Relaxed structures: Fm-3m BaF2(110) on P63/mmc MoTe2(0001)

4 cells of BaF2(110) on 10 of MoTe2(0001), with [001] along [1-100]; the film is strained by +1.8% and −0.2% in the plane and −0.5% along its normal. The learned potential PET-MAD placed the film on the substrate, for up to three pairs of terminations. DFT then relaxed up to 6 Å on each side of the interface, with the rest of the substrate held and the rest of the film rigid, and the same atoms of each slab alone.

The interface (36 Ba, 72 F, 40 Mo and 80 Te atoms), relaxed in r2SCAN+rVV10:
228
Lattice="0 6.1415 0 -17.7291 0 0 0 0 60.48" pbc="T T F"
Te -15.961 1.024 7.532
Te -12.415 1.024 7.532
Te -8.87 1.024 7.532
Te -5.324 1.024 7.532
Te -1.778 1.024 7.532
Te -14.188 4.094 7.532
Te -10.642 4.094 7.532
Te -7.097 4.094 7.532
Te -3.551 4.094 7.532
Te -0.005 4.094 7.532
Mo -14.19 2.048 9.322
Mo -10.644 2.048 9.322
Mo -7.099 2.048 9.322
Mo -3.553 2.048 9.322
Mo -0.007 2.048 9.322
Mo -15.963 5.119 9.322
Mo -12.417 5.119 9.322
Mo -8.871 5.119 9.322
Mo -5.326 5.119 9.322
Mo -1.78 5.119 9.322
Te -15.962 1.024 11.116
Te -12.416 1.024 11.116
Te -8.87 1.024 11.116
Te -5.325 1.024 11.116
Te -1.779 1.024 11.116
Te -14.189 4.094 11.116
Te -10.643 4.094 11.116
Te -7.098 4.094 11.116
Te -3.552 4.094 11.116
Te -0.006 4.094 11.116
Te -14.183 2.047 14.594
Te -10.637 2.047 14.594
Te -7.092 2.047 14.594
Te -3.546 2.047 14.594
Te 0 2.047 14.594
Te -15.956 5.118 14.594
Te -12.41 5.118 14.594
Te -8.865 5.118 14.594
Te -5.319 5.118 14.594
Te -1.773 5.118 14.594
Mo -15.956 1.024 16.389
Mo -12.41 1.024 16.389
Mo -8.865 1.024 16.389
Mo -5.319 1.024 16.389
Mo -1.773 1.024 16.389
Mo -14.183 4.094 16.389
Mo -10.637 4.094 16.389
Mo -7.092 4.094 16.389
Mo -3.546 4.094 16.389
Mo 0 4.094 16.389
Te -14.183 2.047 18.184
Te -10.637 2.047 18.184
Te -7.092 2.047 18.184
Te -3.546 2.047 18.184
Te 0 2.047 18.184
Te -15.956 5.118 18.184
Te -12.41 5.118 18.184
Te -8.865 5.118 18.184
Te -5.319 5.118 18.184
Te -1.773 5.118 18.184
Te -15.956 1.024 21.713
Te -12.41 1.024 21.713
Te -8.865 1.024 21.713
Te -5.319 1.024 21.713
Te -1.773 1.024 21.713
Te -14.183 4.094 21.713
Te -10.637 4.094 21.713
Te -7.092 4.094 21.713
Te -3.546 4.094 21.713
Te 0 4.094 21.713
Mo -14.183 2.047 23.509
Mo -10.637 2.047 23.509
Mo -7.092 2.047 23.509
Mo -3.546 2.047 23.509
Mo 0 2.047 23.509
Mo -15.956 5.118 23.509
Mo -12.41 5.118 23.509
Mo -8.865 5.118 23.509
Mo -5.319 5.118 23.509
Mo -1.773 5.118 23.509
Te -15.956 1.024 25.304
Te -12.41 1.024 25.304
Te -8.865 1.024 25.304
Te -5.319 1.024 25.304
Te -1.773 1.024 25.304
Te -14.183 4.094 25.304
Te -10.637 4.094 25.304
Te -7.092 4.094 25.304
Te -3.546 4.094 25.304
Te 0 4.094 25.304
Te -14.177 2.026 28.732
Te -10.613 2.028 28.76
Te -7.074 2.028 28.807
Te -3.548 2.028 28.808
Te -0.012 2.028 28.763
Te -15.962 5.103 28.756
Te -12.392 5.102 28.754
Te -8.839 5.104 28.792
Te -5.311 5.105 28.813
Te -1.784 5.104 28.794
Mo -15.946 1.026 30.541
Mo -12.406 1.026 30.539
Mo -14.176 4.061 30.528
Mo -8.864 1.017 30.586
Mo -5.311 1.009 30.616
Mo -1.759 1.016 30.589
Mo -17.725 4.064 30.558
Mo -10.627 4.063 30.555
Mo -7.081 4.069 30.597
Mo -3.542 4.069 30.599
Te -15.932 5.11 32.296
Te -12.419 5.11 32.294
Te -17.699 2.03 32.377
Te -14.175 2.036 32.352
Te -10.653 2.03 32.374
Te -7.098 2.023 32.407
Te -3.526 2.023 32.409
Te -8.882 5.101 32.352
Te -5.312 5.096 32.393
Te -1.743 5.1 32.356
F -14.206 3.118 35.739
F -9.758 3.118 35.717
F -5.34 3.115 35.692
F -0.923 3.118 35.715
F -14.205 5.964 35.715
F -9.78 5.975 35.719
F -5.341 5.985 35.732
F -0.902 5.976 35.72
Ba -16.431 4.53 35.84
Ba -11.981 4.529 35.843
Ba -7.547 4.541 35.792
Ba -3.135 4.541 35.788
Ba -14.206 1.459 37.769
Ba -9.764 1.466 37.763
Ba -5.341 1.475 37.759
Ba -0.919 1.466 37.762
F -7.551 2.998 37.835
F -3.13 2.999 37.834
F -7.554 6.081 37.837
F -3.128 6.08 37.835
F -16.427 2.974 37.863
F -11.984 2.973 37.865
F -16.426 6.085 37.859
F -11.986 6.084 37.861
F -14.206 3.011 39.99
F -9.767 3.012 39.988
F -5.341 3.015 39.988
F -0.915 3.012 39.988
Ba -16.425 4.534 40.024
Ba -11.987 4.534 40.024
Ba -7.555 4.537 40.014
Ba -3.127 4.538 40.013
F -14.206 6.054 39.992
F -9.769 6.059 39.987
F -5.341 6.065 39.983
F -0.913 6.06 39.987
Ba -14.205 1.464 42.163
Ba -9.773 1.464 42.163
Ba -5.341 1.464 42.163
Ba -0.908 1.464 42.163
F -16.422 2.986 42.162
F -11.989 2.986 42.162
F -7.557 2.986 42.162
F -3.125 2.986 42.162
F -16.422 6.084 42.162
F -11.989 6.084 42.162
F -7.557 6.084 42.162
F -3.125 6.084 42.162
F -14.205 3.013 44.327
F -9.773 3.013 44.327
F -5.341 3.013 44.327
F -0.909 3.013 44.327
Ba -16.421 4.535 44.327
Ba -11.989 4.535 44.327
Ba -7.557 4.535 44.327
Ba -3.125 4.535 44.327
F -14.206 6.057 44.327
F -9.773 6.057 44.327
F -5.341 6.057 44.327
F -0.909 6.057 44.327
Ba -14.205 1.464 46.492
Ba -9.773 1.464 46.492
Ba -5.341 1.464 46.492
Ba -0.908 1.464 46.492
F -16.422 2.986 46.492
F -11.989 2.986 46.492
F -7.557 2.986 46.492
F -3.125 2.986 46.492
F -16.422 6.084 46.492
F -11.989 6.084 46.492
F -7.557 6.084 46.492
F -3.125 6.084 46.492
Ba -16.423 4.536 48.644
Ba -11.991 4.536 48.644
Ba -7.559 4.536 48.644
Ba -3.127 4.536 48.644
F -14.205 3.009 48.677
F -9.772 3.009 48.677
F -5.34 3.009 48.677
F -0.908 3.009 48.677
F -14.207 6.061 48.677
F -9.774 6.061 48.677
F -5.342 6.061 48.677
F -0.91 6.061 48.677
F -16.423 2.997 50.829
F -11.991 2.997 50.829
F -7.558 2.997 50.829
F -3.126 2.997 50.829
F -16.421 6.075 50.828
F -11.989 6.075 50.828
F -7.557 6.075 50.828
F -3.124 6.075 50.828
Ba -14.208 1.466 50.907
Ba -9.776 1.466 50.907
Ba -5.343 1.466 50.907
Ba -0.911 1.466 50.907
F -14.205 3.131 52.947
F -9.772 3.131 52.947
F -5.34 3.131 52.947
F -0.908 3.131 52.947
Ba -16.423 4.536 52.866
Ba -11.991 4.536 52.866
Ba -7.559 4.536 52.866
Ba -3.127 4.536 52.866
F -14.206 5.939 52.936
F -9.773 5.939 52.936
F -5.341 5.939 52.936
F -0.909 5.939 52.936

The strained slab of Fm-3m BaF2(110) alone (36 Ba and 72 F atoms), relaxed in r2SCAN+rVV10:
108
Lattice="0 6.1415 0 -17.7291 0 0 0 0 30.24" pbc="T T F"
F -14.205 3.115 6.521
F -9.773 3.115 6.521
F -5.341 3.115 6.521
F -0.908 3.115 6.521
F -14.205 5.948 6.523
F -9.773 5.948 6.523
F -5.341 5.948 6.523
F -0.908 5.948 6.523
Ba -16.422 4.532 6.582
Ba -11.99 4.532 6.582
Ba -7.558 4.532 6.582
Ba -3.125 4.532 6.582
Ba -14.206 1.461 8.554
Ba -9.774 1.461 8.554
Ba -5.341 1.461 8.554
Ba -0.909 1.461 8.554
F -16.421 2.993 8.623
F -11.989 2.993 8.623
F -7.557 2.993 8.623
F -3.125 2.993 8.623
F -16.421 6.071 8.624
F -11.989 6.071 8.624
F -7.557 6.071 8.624
F -3.124 6.071 8.624
F -14.205 3.008 10.778
F -9.773 3.008 10.778
F -5.34 3.008 10.778
F -0.908 3.008 10.778
Ba -16.422 4.532 10.806
Ba -11.989 4.532 10.806
Ba -7.557 4.532 10.806
Ba -3.125 4.532 10.806
F -14.205 6.055 10.778
F -9.773 6.055 10.778
F -5.34 6.055 10.778
F -0.908 6.055 10.778
Ba -14.204 1.46 12.955
Ba -9.772 1.46 12.955
Ba -5.34 1.46 12.955
Ba -0.908 1.46 12.955
F -16.421 2.982 12.955
F -11.989 2.982 12.955
F -7.556 2.982 12.955
F -3.124 2.982 12.955
F -16.421 6.08 12.955
F -11.988 6.08 12.955
F -7.556 6.08 12.955
F -3.124 6.08 12.955
F -14.205 3.01 15.12
F -9.772 3.01 15.12
F -5.34 3.01 15.12
F -0.908 3.01 15.12
Ba -16.421 4.531 15.12
Ba -11.988 4.531 15.12
Ba -7.556 4.531 15.12
Ba -3.124 4.531 15.12
F -14.205 6.053 15.12
F -9.772 6.053 15.12
F -5.34 6.053 15.12
F -0.908 6.053 15.12
Ba -14.204 1.46 17.284
Ba -9.772 1.46 17.284
Ba -5.34 1.46 17.284
Ba -0.908 1.46 17.284
F -16.421 2.982 17.284
F -11.989 2.982 17.284
F -7.556 2.982 17.284
F -3.124 2.982 17.284
F -16.421 6.08 17.284
F -11.988 6.08 17.284
F -7.556 6.08 17.284
F -3.124 6.08 17.284
Ba -16.423 4.532 19.436
Ba -11.99 4.532 19.436
Ba -7.558 4.532 19.436
Ba -3.126 4.532 19.436
F -14.204 3.005 19.469
F -9.772 3.005 19.469
F -5.339 3.005 19.469
F -0.907 3.005 19.469
F -14.206 6.058 19.469
F -9.773 6.058 19.469
F -5.341 6.058 19.469
F -0.909 6.058 19.469
F -16.422 2.994 21.622
F -11.99 2.994 21.622
F -7.558 2.994 21.622
F -3.125 2.994 21.622
F -16.421 6.071 21.62
F -11.988 6.071 21.62
F -7.556 6.071 21.62
F -3.124 6.071 21.62
Ba -14.207 1.462 21.699
Ba -9.775 1.462 21.699
Ba -5.343 1.462 21.699
Ba -0.91 1.462 21.699
F -14.204 3.127 23.739
F -9.771 3.127 23.739
F -5.339 3.127 23.739
F -0.907 3.127 23.739
Ba -16.422 4.532 23.658
Ba -11.99 4.532 23.658
Ba -7.558 4.532 23.658
Ba -3.126 4.532 23.658
F -14.205 5.935 23.728
F -9.773 5.935 23.728
F -5.34 5.935 23.728
F -0.908 5.935 23.728
